Relaxed structures: Ge0.875Sn0.125/Si0.21875Ge0.6875Sn0.09375 on Si0.5Ge0.5(001)

Each layer is strained to the substrate's lattice, and an alloy is one quasirandom cell.

Bulk Si0.21875Ge0.6875Sn0.09375, strained in its (001) plane (22 Ge, 7 Si and 3 Sn atoms), relaxed in r2SCAN+rVV10:
32
Lattice="7.8362 0 0 0 7.8362 0 0 0 11.5799" pbc="T T T"
Ge 0.014 0.001 0.682
Ge 3.909 0.012 0.68
Ge 0.034 3.921 0.692
Ge 3.893 3.912 0.687
Ge 1.991 0.015 2.134
Ge 5.863 3.939 2.123
Ge 5.85 7.823 2.1
Ge 1.981 3.908 2.151
Ge 5.762 1.943 3.519
Si 2.061 1.962 3.491
Ge 1.982 5.878 3.571
Ge 5.853 5.903 3.596
Sn 0.037 1.891 4.947
Ge 0.018 5.934 4.975
Ge 3.858 1.95 5.05
Ge 3.896 5.89 5.079
Si 3.799 0.004 6.462
Ge 3.9 3.918 6.542
Ge 0.136 7.752 6.535
Sn 7.828 3.987 6.614
Si 2.006 7.797 7.987
Sn 5.849 7.832 7.959
Ge 2.05 3.948 8.109
Ge 5.767 3.919 8.098
Ge 1.979 1.907 9.448
Si 1.971 5.92 9.44
Ge 5.862 2.009 9.56
Ge 5.877 5.825 9.551
Si 0.024 1.965 10.873
Si 3.898 1.953 10.895
Si 0.054 5.874 10.854
Ge 3.868 5.888 10.873

A superlattice of the two layers (79 Ge, 8 Si and 9 Sn atoms), relaxed in r2SCAN:
96
Lattice="7.8362 0 0 0 7.8362 0 0 0 35.179" pbc="T T T"
Ge 3.931 0.003 0.726
Ge 3.936 3.911 0.705
Ge 7.813 4.035 0.791
Ge 7.827 7.713 0.811
Ge 1.971 3.968 2.14
Ge 5.862 3.945 2.22
Ge 1.975 7.784 2.193
Ge 5.867 7.801 2.226
Ge 1.88 1.985 3.505
Ge 5.964 1.956 3.616
Ge 2.01 5.843 3.676
Ge 5.834 5.871 3.72
Ge 0.057 1.981 5.085
Sn 3.87 1.976 5.103
Ge 0.025 5.852 5.081
Ge 3.9 5.84 5.206
Ge 0.106 7.825 6.483
Ge 0.031 3.929 6.581
Ge 3.792 7.77 6.633
Ge 3.905 3.96 6.733
Sn 5.911 0.056 8.035
Ge 1.924 3.948 8.142
Ge 5.929 3.895 8.059
Ge 1.903 7.796 8.125
Ge 1.879 1.951 9.528
Ge 5.98 2.057 9.605
Sn 5.872 5.814 9.748
Ge 1.937 5.875 9.653
Ge 0.033 1.979 11.106
Sn 3.908 1.976 11.118
Ge 0.107 5.867 11.214
Ge 3.792 5.862 11.244
Ge 0.026 0.014 12.581
Ge 0.051 3.911 12.609
Ge 3.869 3.973 12.743
Ge 3.895 7.781 12.709
Ge 1.914 0.004 14.118
Ge 5.924 3.953 14.057
Ge 5.923 7.803 14.059
Ge 1.909 3.92 14.156
Ge 5.968 1.961 15.447
Ge 1.867 1.955 15.548
Ge 1.911 5.885 15.584
Ge 5.926 5.877 15.56
Sn 3.949 1.967 17.023
Ge 7.805 1.957 17.036
Ge 3.924 5.871 16.952
Ge 7.83 5.884 17.082
Ge 7.827 0.014 18.52
Ge 7.817 3.91 18.514
Ge 3.943 4.041 18.52
Ge 3.924 7.716 18.488
Ge 1.978 3.933 19.925
Ge 1.994 7.825 19.935
Ge 5.839 7.797 19.941
Ge 5.864 3.965 19.995
Ge 5.735 1.936 21.341
Si 2.086 1.968 21.264
Ge 1.958 5.871 21.404
Ge 5.872 5.912 21.475
Sn 0.049 1.893 22.727
Ge 0.026 5.934 22.849
Ge 3.843 1.952 22.879
Ge 3.884 5.89 22.91
Si 3.79 0.005 24.291
Ge 3.894 3.918 24.376
Ge 0.143 7.78 24.366
Sn 7.827 3.958 24.452
Sn 5.846 0.005 25.787
Si 2.009 7.803 25.823
Ge 5.76 3.912 25.939
Ge 2.051 3.942 25.951
Ge 1.987 1.902 27.29
Si 1.972 5.924 27.27
Ge 5.853 2.005 27.41
Ge 5.873 5.829 27.387
Si 0.031 1.963 28.703
Si 0.06 5.873 28.681
Ge 3.86 5.897 28.725
Si 3.89 1.944 28.753
Ge 3.904 0.014 30.142
Ge 0.054 3.919 30.096
Ge 3.875 3.908 30.113
Ge 0.02 7.835 30.087
Ge 5.876 3.933 31.495
Ge 5.883 7.822 31.526
Ge 1.961 0.017 31.584
Ge 1.972 3.9 31.607
Ge 5.817 1.964 32.916
Si 2.027 1.952 32.97
Ge 1.964 5.883 33.027
Ge 5.876 5.873 32.977
Ge 3.91 1.952 34.42
Ge 7.819 5.879 34.434
Sn 0.009 1.952 34.486
Ge 3.938 5.88 34.454
